Relaxed crystal structures

Eu2H2O (P-3m1), relaxed in r2SCAN:
{"group": "P-3m1", "cell": {"a": 3.756, "c": 6.022}, "sites": [["Eu", "2d", "1/3", "2/3", 0.231], ["H", "2d", "1/3", "2/3", 0.6263], ["O", "1a", 0, 0, 0]]}
